Relaxed structures from a DFT study of interstitial H near the interface of Si3N4 on the polar faces of Al0.25Ga0.75N

They can include metastable forms and reference structures, such as a clean host or a free molecule. Learned potentials proposed many of the starting structures, and made any amorphous part.

A periodic cell (Al20Ga55H22N146Si50, net moment 1 μB), relaxed in HSE06:
293
Lattice="11.4786 0 0 -0.4415 11.4701 0 -0.3003 -0.2072 23.7841" pbc="T T T"
H 7.292 10.368 0.011
N 10.199 1.22 0.471
N 0.027 6.648 0.504
N 9.181 4.422 0.671
N 6.103 5.036 0.741
N 6.991 2.002 0.799
N 3.831 2.737 0.826
N 0.756 3.542 0.832
N 2.129 8.948 0.798
N 10.563 9.702 0.816
N 4.31 11.1 0.767
N 1.638 0.446 0.941
N 8.305 7.388 0.907
N 5.255 8.083 0.864
N 7.475 10.449 0.998
N 3.099 5.844 1.125
Ga 8.743 2.515 1.246
Ga 1.751 7.117 1.318
Ga 10.136 7.88 1.325
Al 9.255 10.991 1.316
Ga 6.54 0.298 1.426
Ga 3.363 0.912 1.437
Al 0.405 1.699 1.358
Ga 5.686 3.21 1.4
Ga 10.956 4.888 1.393
Ga 7.843 5.588 1.437
Al 4.816 6.31 1.405
Al 0.838 10.222 1.409
Ga 2.573 4.091 1.474
Ga 6.995 8.658 1.527
Ga 3.904 9.35 1.482
N 9.232 10.957 3.229
N 0.361 1.781 3.272
N 8.792 2.531 3.254
N 10.975 4.859 3.307
N 4.917 6.381 3.296
N 1.677 7.199 3.28
N 10.096 7.86 3.283
N 0.854 10.114 3.315
N 6.528 0.225 3.371
N 3.49 0.977 3.382
N 5.655 3.339 3.359
N 2.585 4.099 3.429
N 7.843 5.556 3.359
N 6.966 8.645 3.433
N 3.899 9.337 3.406
Al 3.077 5.959 3.653
Ga 1.683 0.47 3.922
Ga 10.1 1.258 3.94
Ga 6.995 2.033 3.934
Ga 10.547 9.663 3.923
Ga 3.896 2.778 4.011
Ga 0.818 3.54 3.986
Ga 9.215 4.299 3.953
Al 6.098 5.076 3.956
Ga -0.03 6.63 3.971
Ga 8.33 7.357 3.967
Al 5.239 8.11 4.001
Al 2.13 8.893 3.983
Ga 7.46 10.457 3.965
Ga 4.345 11.161 4.029
N 3.115 6.315 5.556
N 6.096 5.043 5.846
H 2.842 5.342 5.834
N 1.68 0.469 5.899
N 10.068 1.209 5.891
N 6.983 1.969 5.906
N 3.908 2.658 5.948
N 0.718 3.475 5.936
N 9.256 4.305 5.905
N -0.013 6.558 5.926
N 8.339 7.359 5.906
N 5.246 8.182 5.88
N 2.147 8.938 5.888
N 10.528 9.649 5.878
N 7.427 10.468 5.917
N 4.385 11.115 5.978
Al 6.55 0.217 6.532
Ga 8.757 2.501 6.514
Ga 5.649 3.257 6.544
Al 10.996 4.794 6.533
Ga 7.87 5.555 6.489
Ga 4.82 6.382 6.478
Al 1.711 7.193 6.455
Ga 10.116 7.866 6.524
Ga 7.001 8.664 6.504
Al 3.906 9.367 6.51
Ga 9.201 10.907 6.544
Ga 3.459 0.896 6.579
Ga 0.336 1.693 6.574
Ga 0.811 10.169 6.554
Ga 2.504 3.776 6.694
N 1.732 7.071 8.348
N 6.534 0.201 8.44
N 10.991 4.767 8.431
N 7.816 5.537 8.428
N 4.812 6.293 8.443
N 6.945 8.61 8.45
N 3.922 9.307 8.405
N 3.42 0.958 8.544
N 0.397 1.664 8.547
N 8.753 2.487 8.459
N 5.617 3.262 8.505
N 10.106 7.889 8.468
N 0.838 10.171 8.529
N 9.203 10.892 8.498
N 2.582 3.901 8.622
Ga 9.19 4.298 9.029
Al 6.094 5.014 9.044
Ga -0.033 6.582 9.017
Ga 8.312 7.341 9.012
Al 5.218 8.066 9.019
Ga 10.07 1.209 9.121
Ga 6.978 1.984 9.096
Ga 3.01 5.765 9.061
Ga 2.154 8.835 9.102
Ga 7.42 10.391 9.09
Ga 4.313 11.102 9.075
Al 1.709 0.428 9.188
Al 3.909 2.694 9.165
Ga 0.797 3.467 9.196
Ga 10.553 9.672 9.191
N 6.12 4.982 10.941
N -0.02 6.621 10.943
N 8.339 7.361 10.921
N 5.206 8.059 10.908
N 9.187 4.297 10.954
N 2.957 5.814 11.022
N 4.264 11.019 11.016
N 1.682 0.431 11.111
N 10.058 1.272 11.063
N 7.037 1.962 11.068
N 3.913 2.723 11.051
N 2.173 8.782 11.071
N 7.424 10.391 11.053
N 0.794 3.466 11.18
N 10.55 9.734 11.21
Ga 10.955 4.852 11.538
Ga 6.462 0.149 11.599
Al 8.783 2.563 11.583
Ga 5.676 3.211 11.647
Ga 7.852 5.603 11.581
Ga 4.771 6.249 11.552
Ga 10.094 7.879 11.598
Ga 6.977 8.573 11.559
Al 3.922 9.236 11.597
Ga 3.473 0.929 11.738
Al 0.338 1.674 11.679
Al 1.667 7.047 11.67
Ga 2.599 4.032 11.783
Ga 9.123 11.004 11.762
Ga 0.936 10.091 11.867
H 3.703 1.079 13.32
H 0.203 1.45 13.253
N 6.096 0.018 13.432
N 8.941 2.935 13.388
N 6.971 8.262 13.447
N 10.788 5.192 13.461
N 8.069 5.755 13.496
N 5.004 6.09 13.451
N 1.384 7.143 13.544
N 9.981 7.8 13.492
N 4.05 8.672 13.55
N 5.573 3.13 13.746
N 2.946 4.27 13.66
N 9.019 -0.007 13.813
N 1.566 9.817 13.814
H -0.024 4.526 13.878
Si 9.146 4.555 13.934
H 4.257 9.606 13.937
H 6.541 3.386 13.968
Si 8.386 7.398 14.004
Si 5.482 7.599 14.038
Si -0.223 6.832 14.113
Si 4.545 4.643 14.217
H 0.448 2.638 14.31
Si 2.375 8.333 14.311
H 9.317 10.973 14.365
Si 5.611 1.345 14.462
Si 6.955 11.187 14.493
Si 8.843 1.716 14.571
N 0.553 3.381 15.009
Si 2.171 3.9 15.125
Si 0.899 10.598 15.109
N 7.265 1.382 15.157
N 1.532 0.799 15.38
N 10.675 10.65 15.53
N 9.2 4.309 15.601
N 3.367 2.742 15.71
N 5.682 7.649 15.75
N 8.457 7.849 15.711
N 4.661 0.473 15.776
N 10.101 1.833 15.77
N 6.583 10.174 15.789
N 4.695 4.837 15.948
N -0.392 6.788 15.865
Si 10.616 3.455 16.026
N 2.803 8.043 16.003
Si -0.092 0.806 16.134
Si 3.026 1.18 16.146
H 9.04 5.101 16.207
N 1.939 5.251 16.251
Si 7.028 8.585 16.288
Si 9.8 7.582 16.744
Si 4.367 7.929 16.742
N 1.281 10.018 16.747
Si 4.529 3.348 16.843
Si 5.266 10.864 16.777
H 6.41 2.059 16.924
Si 0.486 5.751 17.003
Si 3.432 5.397 17.053
Si -0.368 10.198 17.148
Si 2.506 9.16 17.444
N 4.238 9.574 17.374
N 11.066 4.216 17.466
N 5.685 2.364 17.579
H 6.81 6.051 17.69
N 2.586 1.36 17.789
N 10.293 8.916 17.785
N -0.144 0.313 17.859
N 9.4 6.432 17.94
N 4.047 6.706 17.949
N 6.839 0.123 18.03
N 7.076 8.77 18.003
N 3.491 4.011 18.06
H 2.023 0.626 18.19
N 0.602 6.75 18.434
H 8.752 2.146 18.51
Si 7.929 5.996 18.646
Si 7.364 10.364 18.727
Si 2.669 2.735 18.794
Si 10.063 3.895 18.904
Si 5.9 1.284 19.006
N 9.652 2.213 18.975
N 8.356 4.432 19.194
Si 10.567 6.519 19.224
N 2.108 8.85 19.183
Si 10.364 0.687 19.274
N 8.973 10.677 19.35
Si 10.104 9.302 19.483
Si 6.496 8.129 19.565
Si 4.271 6.284 19.667
N 4.976 -0.059 19.807
N 1.298 3.037 19.823
Si 1.601 7.27 19.78
N 10.933 4.985 19.93
N 3.812 2.301 19.976
N 5.424 4.91 20.021
N 2.561 5.867 20.124
N 7.493 6.864 20.095
N 4.89 7.931 20.119
N 6.393 2.487 20.22
N 9.892 7.78 20.164
N 6.636 9.758 20.167
Si 7.106 4.054 20.285
N 2.136 0.326 20.359
N -0.029 9.895 20.433
Si 1.717 10.07 20.42
Si 1.127 4.665 20.464
Si 4.892 3.374 20.605
Si 4.781 9.748 20.65
Si 3.769 0.74 20.651
Si 1.127 1.607 20.905
H -0.386 10.707 20.949
N 10.988 0.94 20.997
Si 8.686 7.377 21.311
H 0.149 8.23 21.337
N 0.691 7.368 21.388
N 3.139 9.899 21.517
Si 7.262 10.095 21.763
N 8.377 0.28 22.019
N 7.352 4.319 22.022
N 0.777 4.84 22.18
N 9.537 6.03 22.196
N 8.196 8.744 22.169
H 7.571 0.828 22.335
N 4.068 0.953 22.327
N 4.505 3.655 22.26
N 5.531 10.158 22.25
Si 9.814 1.262 22.377
N 1.668 2.309 22.39
N 10.113 3.042 22.377
H 5.474 6.141 22.378
Si -0.18 6.245 22.474
Si 8.96 4.409 22.681
Si 5.774 4.75 22.775
Si 4.054 10.844 22.803
Si 3.42 2.424 22.889
Si 0.37 3.36 22.892
H 4.995 7.969 23.632
H 1.908 8.764 23.563
H 10.213 9.476 23.579
H 7.952 7.34 23.682

A periodic cell (Al20Ga55H22N146Si50, net moment 1 μB), relaxed in HSE06:
293
Lattice="11.4786 0 0 -0.4415 11.4701 0 -0.3003 -0.2072 23.7841" pbc="T T T"
H 7.3 10.307 0.019
N 10.197 1.201 0.471
N 0.032 6.631 0.523
N 9.172 4.408 0.673
N 6.992 1.98 0.795
N 3.83 2.717 0.826
N 0.75 3.523 0.832
N 6.091 5.023 0.754
N 2.121 8.902 0.832
N 10.562 9.681 0.827
N 4.305 11.083 0.76
N 3.099 5.807 0.947
N 8.301 7.373 0.917
N 5.243 8.043 0.901
N 1.635 0.416 0.957
N 7.47 10.418 1.006
Ga 8.743 2.498 1.24
Ga 10.136 7.858 1.331
Al 9.251 10.969 1.318
Ga 6.539 0.273 1.417
Ga 3.362 0.896 1.431
Al 0.405 1.679 1.354
Ga 5.687 3.19 1.391
Ga 10.95 4.872 1.389
Ga 7.832 5.572 1.438
Al 4.765 6.266 1.434
Ga 1.782 7.05 1.351
Al 0.839 10.188 1.423
Ga 2.579 4.099 1.454
Ga 6.982 8.629 1.547
Ga 3.9 9.334 1.475
N 8.792 2.514 3.249
N 9.226 10.935 3.235
N 0.358 1.756 3.271
N 10.96 4.842 3.303
N 4.844 6.312 3.345
N 1.704 7.107 3.338
N 10.093 7.842 3.291
N 0.863 10.072 3.33
N 6.529 0.206 3.366
N 3.491 0.962 3.379
N 5.663 3.317 3.352
N 2.575 4.063 3.402
N 7.828 5.544 3.362
N 3.901 9.348 3.393
N 6.937 8.61 3.454
Ga 1.687 0.444 3.912
Ga 10.097 1.241 3.938
Ga 6.999 2.011 3.923
Ga 9.202 4.283 3.947
Al 3.043 5.846 3.909
Ga 10.547 9.645 3.929
Ga 3.901 2.761 3.984
Ga 0.804 3.523 3.959
Al 6.092 5.049 3.966
Ga -0.046 6.605 3.985
Ga 8.322 7.341 3.975
Al 5.193 8.072 4.01
Al 2.148 8.842 3.989
Ga 7.45 10.431 3.966
Ga 4.345 11.152 4.026
H 3.447 7.549 4.838
N 1.691 0.462 5.889
N 10.095 1.226 5.892
N 6.987 1.956 5.898
N 3.894 2.745 5.927
N 0.771 3.541 5.917
N 9.25 4.297 5.898
N 6.107 5.039 5.855
N 2.994 5.825 5.864
N -0.034 6.556 5.938
N 8.336 7.357 5.912
N 5.205 8.13 5.908
N 2.152 8.86 5.91
N 10.531 9.65 5.881
N 7.422 10.455 5.92
N 4.367 11.128 5.981
Al 6.546 0.211 6.529
Ga 8.76 2.496 6.51
Ga 5.667 3.255 6.53
Ga 2.563 4.031 6.527
Al 10.98 4.799 6.521
Ga 7.873 5.555 6.495
Ga 4.78 6.31 6.525
Al 1.713 7.09 6.499
Ga 10.113 7.871 6.532
Ga 6.988 8.646 6.508
Al 3.895 9.368 6.529
Ga 9.208 10.917 6.541
Ga 3.451 0.96 6.56
Ga 0.381 1.736 6.554
Ga 0.819 10.155 6.551
N 6.535 0.213 8.434
N 10.99 4.787 8.418
N 7.825 5.55 8.432
N 1.723 7.092 8.385
N 3.921 9.327 8.416
N 3.421 0.997 8.524
N 0.414 1.698 8.525
N 8.755 2.499 8.453
N 5.629 3.28 8.489
N 2.608 4.001 8.486
N 4.826 6.31 8.479
N 10.104 7.907 8.474
N 6.947 8.624 8.452
N 0.841 10.19 8.523
N 9.209 10.912 8.494
Ga 9.197 4.306 9.027
Ga -0.043 6.599 9.027
Ga 8.313 7.355 9.017
Al 5.222 8.087 9.029
Ga 10.085 1.232 9.107
Ga 6.979 1.996 9.09
Al 3.897 2.753 9.103
Ga 0.839 3.512 9.132
Al 6.106 5.028 9.053
Ga 3.019 5.81 9.091
Ga 2.15 8.856 9.109
Ga 7.425 10.407 9.086
Ga 4.309 11.132 9.065
Al 1.715 0.452 9.167
Ga 10.555 9.691 9.191
N 6.126 4.996 10.945
N -0.022 6.638 10.95
N 8.34 7.377 10.924
N 5.209 8.081 10.916
N 3.901 2.761 11.002
N 9.193 4.31 10.951
N 2.961 5.838 11.037
N 7.427 10.408 11.049
N 4.263 11.044 11.005
N 1.684 0.449 11.089
N 10.065 1.292 11.051
N 7.035 1.977 11.061
N 0.816 3.493 11.127
N 2.174 8.803 11.076
N 10.553 9.751 11.21
Ga 10.965 4.861 11.526
Ga 6.462 0.165 11.592
Al 0.35 1.705 11.646
Al 8.784 2.575 11.575
Ga 5.667 3.225 11.629
Ga 7.858 5.615 11.582
Ga 4.78 6.267 11.556
Ga 10.094 7.896 11.603
Ga 6.98 8.591 11.564
Al 3.923 9.261 11.6
Ga 3.473 0.963 11.705
Al 1.665 7.069 11.675
Ga 2.601 4.054 11.781
Ga 9.128 11.024 11.755
Ga 0.939 10.114 11.865
H 0.231 1.504 13.224
H 3.705 1.119 13.288
N 6.093 0.023 13.425
N 8.939 2.943 13.382
N 10.793 5.195 13.453
N 8.073 5.763 13.495
N 5.006 6.099 13.454
N 1.383 7.154 13.546
N 9.982 7.808 13.495
N 6.972 8.271 13.45
N 4.05 8.683 13.552
N 5.567 3.136 13.732
N 2.945 4.277 13.657
N 9.016 0.003 13.807
N 1.568 9.83 13.813
H 6.537 3.391 13.947
H -0.022 4.531 13.876
Si 9.149 4.562 13.928
H 4.256 9.616 13.943
Si 8.387 7.405 14.006
Si 5.481 7.609 14.04
Si -0.223 6.837 14.113
Si 4.545 4.649 14.214
H 0.449 2.647 14.305
Si 2.375 8.344 14.312
H 9.313 10.981 14.36
Si 5.607 1.352 14.455
Si 6.952 11.194 14.489
Si 8.839 1.725 14.566
N 0.552 3.388 15.007
Si 2.17 3.906 15.123
Si 0.895 10.604 15.108
N 7.26 1.389 15.15
N 1.525 0.805 15.377
N 10.671 10.653 15.528
N 9.201 4.314 15.595
N 3.366 2.745 15.705
N 8.455 7.853 15.712
N 4.657 0.476 15.769
N 10.099 1.838 15.764
N 5.681 7.655 15.751
N 6.582 10.18 15.786
N 4.694 4.838 15.946
N -0.395 6.788 15.864
Si 10.615 3.458 16.023
N 2.801 8.047 16.003
Si -0.098 0.809 16.133
Si 3.021 1.184 16.141
H 9.037 5.104 16.203
N 1.938 5.255 16.25
Si 7.027 8.59 16.287
Si 9.798 7.582 16.746
Si 4.365 7.933 16.744
N 1.278 10.022 16.746
Si 4.527 3.349 16.84
Si 5.264 10.869 16.775
H 6.408 2.061 16.923
Si 0.483 5.751 17.003
Si 3.431 5.399 17.053
Si -0.372 10.2 17.147
Si 2.503 9.163 17.443
N 4.235 9.579 17.373
N 11.062 4.215 17.465
N 5.682 2.364 17.577
H 6.806 6.053 17.692
N 2.584 1.362 17.785
N 10.292 8.916 17.785
N -0.149 0.315 17.857
N 9.396 6.432 17.941
N 4.045 6.707 17.949
N 6.837 0.125 18.029
N 7.074 8.772 18.002
N 3.488 4.011 18.058
H 2.023 0.627 18.186
N 0.597 6.749 18.436
H 8.739 2.146 18.526
Si 7.925 5.996 18.647
Si 7.361 10.365 18.727
Si 2.668 2.735 18.793
Si 10.057 3.894 18.903
Si 5.897 1.285 19.006
N 9.647 2.212 18.975
N 8.351 4.432 19.195
Si 10.563 6.517 19.225
N 2.104 8.847 19.18
Si 10.36 0.687 19.273
N 8.97 10.676 19.349
Si 10.101 9.3 19.484
Si 6.495 8.128 19.564
Si 4.267 6.282 19.668
N 4.974 -0.061 19.805
N 1.297 3.034 19.823
Si 1.597 7.268 19.782
N 10.927 4.982 19.929
N 3.812 2.297 19.972
N 5.418 4.909 20.023
N 2.557 5.864 20.122
N 7.491 6.864 20.096
N 4.888 7.93 20.116
N 6.392 2.487 20.22
N 9.889 7.778 20.166
N 6.634 9.757 20.166
Si 7.101 4.057 20.289
N 2.133 0.323 20.354
N -0.031 9.892 20.433
Si 1.713 10.066 20.418
Si 1.121 4.662 20.465
Si 3.766 0.735 20.648
Si 4.89 3.37 20.607
Si 4.778 9.745 20.647
Si 1.124 1.603 20.902
H -0.389 10.704 20.949
N 10.985 0.937 20.995
Si 8.684 7.375 21.316
H 0.143 8.223 21.343
N 0.688 7.363 21.393
N 3.136 9.894 21.512
Si 7.256 10.093 21.764
N 8.371 0.276 22.018
N 7.344 4.322 22.027
N 0.767 4.829 22.178
N 9.536 6.028 22.205
N 8.191 8.742 22.173
N 5.527 10.152 22.248
H 7.567 0.824 22.339
N 4.063 0.945 22.324
N 4.503 3.645 22.262
Si 9.809 1.254 22.375
N 1.663 2.298 22.391
N 10.105 3.033 22.38
H 5.46 6.138 22.387
Si -0.177 6.238 22.485
Si 8.953 4.404 22.683
Si 5.761 4.748 22.785
Si 4.049 10.834 22.797
Si 3.417 2.415 22.89
Si 0.364 3.349 22.893
H 1.885 8.69 23.596
H 10.217 9.458 23.589
H 7.946 7.331 23.693
H 4.981 7.89 23.666

A periodic cell (Al20Ga55H22N146Si50, charge -1), relaxed in HSE06:
293
Lattice="11.4786 0 0 -0.4415 11.4701 0 -0.3003 -0.2072 23.7841" pbc="T T T"
H 7.34 10.251 0.033
N 10.204 1.195 0.478
N 0.02 6.629 0.51
N 9.172 4.407 0.673
N 6.101 5.011 0.742
N 4.312 11.101 0.749
N 7.001 1.975 0.786
N 3.833 2.724 0.83
N 0.758 3.523 0.841
N 2.125 8.902 0.816
N 10.573 9.678 0.845
N 3.103 5.814 0.882
N 8.293 7.375 0.929
N 5.243 8.044 0.884
N 1.641 0.407 0.968
N 7.479 10.401 1.019
Ga 8.747 2.496 1.251
Ga 1.782 7.045 1.336
Ga 10.13 7.857 1.345
Al 9.258 10.958 1.34
Ga 6.552 0.267 1.417
Ga 3.366 0.903 1.446
Al 0.416 1.676 1.369
Ga 5.695 3.184 1.398
Ga 10.953 4.871 1.396
Ga 7.831 5.572 1.446
Al 4.766 6.259 1.417
Ga 2.595 4.13 1.479
Ga 3.904 9.345 1.458
Al 0.858 10.175 1.456
Ga 6.959 8.616 1.588
N 0.371 1.755 3.283
N 8.8 2.507 3.255
N 10.955 4.829 3.307
N 4.884 6.271 3.293
N 1.642 7.087 3.282
N 10.069 7.841 3.301
N 3.917 9.419 3.348
N 9.234 10.927 3.251
N 6.547 0.212 3.366
N 3.493 0.989 3.388
N 5.676 3.303 3.354
N 2.591 4.115 3.421
N 7.841 5.534 3.368
N 0.897 10.044 3.357
N 6.893 8.596 3.487
Ga 1.7 0.424 3.92
Ga 10.108 1.235 3.944
Ga 7.007 2.005 3.93
Ga 10.572 9.635 3.936
Ga 3.897 2.791 3.989
Ga 0.828 3.535 3.963
Ga 9.207 4.278 3.953
Al 6.098 5.043 3.955
Al 3.07 5.968 3.97
Ga -0.06 6.602 3.974
Ga 8.294 7.345 3.984
Al 5.066 8.037 4.046
Al 2.237 8.756 4.019
Ga 7.441 10.41 3.975
Ga 4.352 11.17 4.015
H 3.463 7.562 4.595
N 1.693 0.462 5.901
N 10.097 1.225 5.9
N 6.989 1.955 5.907
N 3.897 2.741 5.937
N 0.77 3.536 5.926
N 9.252 4.295 5.908
N 6.104 5.041 5.855
N 2.984 5.794 5.918
N -0.029 6.554 5.939
N 8.34 7.354 5.925
N 5.225 8.135 5.948
N 2.141 8.869 5.947
N 10.531 9.649 5.893
N 7.425 10.456 5.931
N 4.37 11.125 5.981
Al 6.545 0.207 6.529
Ga 8.762 2.495 6.512
Ga 5.666 3.259 6.528
Ga 2.564 4.028 6.539
Al 10.986 4.8 6.52
Ga 7.869 5.555 6.493
Ga 4.765 6.322 6.52
Al 1.728 7.09 6.502
Ga 10.118 7.867 6.529
Ga 6.986 8.643 6.513
Al 3.893 9.356 6.53
Ga 9.21 10.913 6.54
Ga 3.457 0.955 6.557
Ga 0.385 1.735 6.553
Ga 0.827 10.149 6.552
N 6.535 0.213 8.441
N 10.99 4.787 8.424
N 7.825 5.549 8.437
N 1.722 7.091 8.399
N 3.921 9.329 8.428
N 3.423 0.995 8.531
N 0.414 1.697 8.534
N 8.757 2.498 8.46
N 5.63 3.28 8.495
N 2.606 3.992 8.507
N 4.827 6.308 8.491
N 10.106 7.906 8.48
N 6.954 8.625 8.468
N 0.839 10.194 8.538
N 9.21 10.913 8.5
Ga 9.197 4.307 9.025
Ga -0.041 6.599 9.027
Ga 8.315 7.355 9.016
Al 5.225 8.086 9.024
Ga 10.087 1.232 9.107
Ga 6.979 1.995 9.087
Al 3.897 2.75 9.105
Ga 0.839 3.51 9.134
Al 6.105 5.029 9.051
Ga 3.02 5.806 9.086
Ga 2.149 8.857 9.105
Ga 7.427 10.406 9.085
Ga 4.309 11.131 9.064
Al 1.716 0.453 9.169
Ga 10.557 9.69 9.188
N 6.127 4.996 10.949
N 8.341 7.375 10.929
N 5.209 8.082 10.919
N 3.903 2.76 11.01
N 9.193 4.309 10.954
N 2.961 5.838 11.041
N -0.023 6.638 10.955
N 4.263 11.045 11.01
N 1.687 0.453 11.101
N 10.066 1.292 11.055
N 7.036 1.976 11.065
N 0.814 3.493 11.136
N 2.173 8.804 11.082
N 7.429 10.409 11.054
N 10.553 9.752 11.216
Ga 10.964 4.862 11.525
Ga 6.464 0.164 11.591
Al 0.349 1.706 11.649
Al 8.784 2.575 11.575
Ga 5.669 3.226 11.626
Ga 7.859 5.615 11.58
Ga 4.779 6.268 11.552
Ga 10.094 7.897 11.602
Ga 6.98 8.591 11.56
Al 3.923 9.26 11.595
Ga 3.478 0.963 11.706
Al 1.665 7.069 11.673
Ga 2.6 4.055 11.777
Ga 9.129 11.024 11.75
Ga 0.938 10.115 11.861
H 0.225 1.506 13.229
H 3.734 1.127 13.294
N 6.09 0.018 13.425
N 8.937 2.944 13.384
N 10.79 5.197 13.455
N 8.071 5.764 13.498
N 5.003 6.1 13.453
N 1.382 7.154 13.549
N 9.98 7.81 13.497
N 6.97 8.272 13.451
N 4.048 8.684 13.554
N 5.565 3.138 13.733
N 2.942 4.278 13.657
N 9.013 0.005 13.812
N 1.566 9.83 13.817
H -0.024 4.533 13.876
Si 9.147 4.563 13.928
H 4.255 9.617 13.943
H 6.534 3.391 13.95
Si 8.385 7.406 14.005
Si 5.479 7.61 14.038
Si -0.225 6.838 14.113
Si 4.542 4.651 14.211
H 0.445 2.647 14.302
Si 2.374 8.345 14.312
Si 5.595 1.35 14.446
H 9.31 10.983 14.362
Si 6.948 11.196 14.489
Si 8.833 1.725 14.567
N 0.549 3.386 15.007
N 7.252 1.391 15.147
Si 2.167 3.907 15.121
Si 0.891 10.602 15.111
N 1.52 0.804 15.377
N 10.667 10.652 15.533
N 9.198 4.315 15.596
N 3.36 2.744 15.703
N 8.453 7.855 15.713
N 4.65 0.474 15.768
N 10.094 1.838 15.766
N 5.678 7.656 15.751
N 6.578 10.181 15.786
N 4.688 4.839 15.944
N -0.398 6.79 15.865
Si 10.612 3.458 16.022
N 2.798 8.047 16.005
Si -0.103 0.809 16.135
Si 3.016 1.184 16.14
H 9.039 5.106 16.203
N 1.934 5.257 16.248
Si 7.024 8.592 16.287
Si 9.795 7.584 16.747
Si 4.363 7.933 16.743
N 1.275 10.023 16.75
Si 4.521 3.35 16.837
Si 5.26 10.87 16.774
H 6.401 2.061 16.916
Si 0.479 5.753 17.004
Si 3.427 5.401 17.051
Si -0.374 10.202 17.152
Si 2.5 9.162 17.445
N 4.232 9.579 17.372
N 11.061 4.216 17.463
N 5.676 2.365 17.57
H 6.807 6.055 17.686
N 2.575 1.364 17.781
N 10.288 8.918 17.787
N -0.153 0.318 17.859
N 9.395 6.434 17.941
N 4.042 6.708 17.947
N 6.832 0.128 18.027
N 7.071 8.775 18.001
N 3.482 4.012 18.053
H 2.017 0.629 18.187
N 0.594 6.751 18.435
H 8.731 2.147 18.544
Si 7.922 5.997 18.645
Si 7.356 10.368 18.727
Si 2.664 2.736 18.791
Si 10.055 3.896 18.901
Si 5.886 1.288 19.002
N 9.647 2.214 18.975
N 8.348 4.432 19.188
Si 10.561 6.519 19.228
N 2.1 8.847 19.18
Si 10.359 0.689 19.28
N 8.967 10.679 19.349
Si 10.096 9.302 19.487
Si 6.493 8.132 19.566
Si 4.266 6.282 19.668
N 4.967 -0.061 19.797
N 1.298 3.035 19.825
Si 1.593 7.267 19.785
N 10.926 4.982 19.924
N 3.821 2.294 19.954
N 5.417 4.908 20.012
N 2.555 5.865 20.12
N 7.487 6.864 20.092
N 4.886 7.931 20.114
N 6.393 2.487 20.212
N 9.882 7.78 20.166
N 6.632 9.76 20.164
N 2.129 0.327 20.349
Si 7.101 4.054 20.287
N -0.034 9.894 20.431
Si 1.712 10.069 20.418
Si 1.117 4.661 20.47
Si 3.762 0.737 20.644
Si 4.889 3.37 20.603
Si 4.774 9.749 20.646
Si 1.121 1.605 20.908
H -0.391 10.706 20.949
N 10.984 0.935 20.998
Si 8.678 7.373 21.319
H 0.138 8.219 21.339
N 0.681 7.358 21.386
N 3.133 9.902 21.508
Si 7.25 10.098 21.767
N 8.371 0.277 22.026
N 7.346 4.314 22.019
N 0.758 4.827 22.175
N 9.529 6.024 22.195
N 8.182 8.742 22.166
N 5.522 10.16 22.241
N 4.061 0.955 22.314
N 4.501 3.646 22.253
H 7.574 0.817 22.38
Si 9.81 1.251 22.392
N 1.664 2.3 22.392
N 10.107 3.03 22.384
H 5.473 6.13 22.377
Si -0.186 6.235 22.49
Si 8.952 4.399 22.688
Si 5.765 4.741 22.784
Si 4.05 10.848 22.797
Si 3.417 2.421 22.898
Si 0.367 3.35 22.906
H 1.88 8.699 23.581
H 10.247 9.462 23.608
H 7.926 7.338 23.707
H 4.996 7.898 23.652
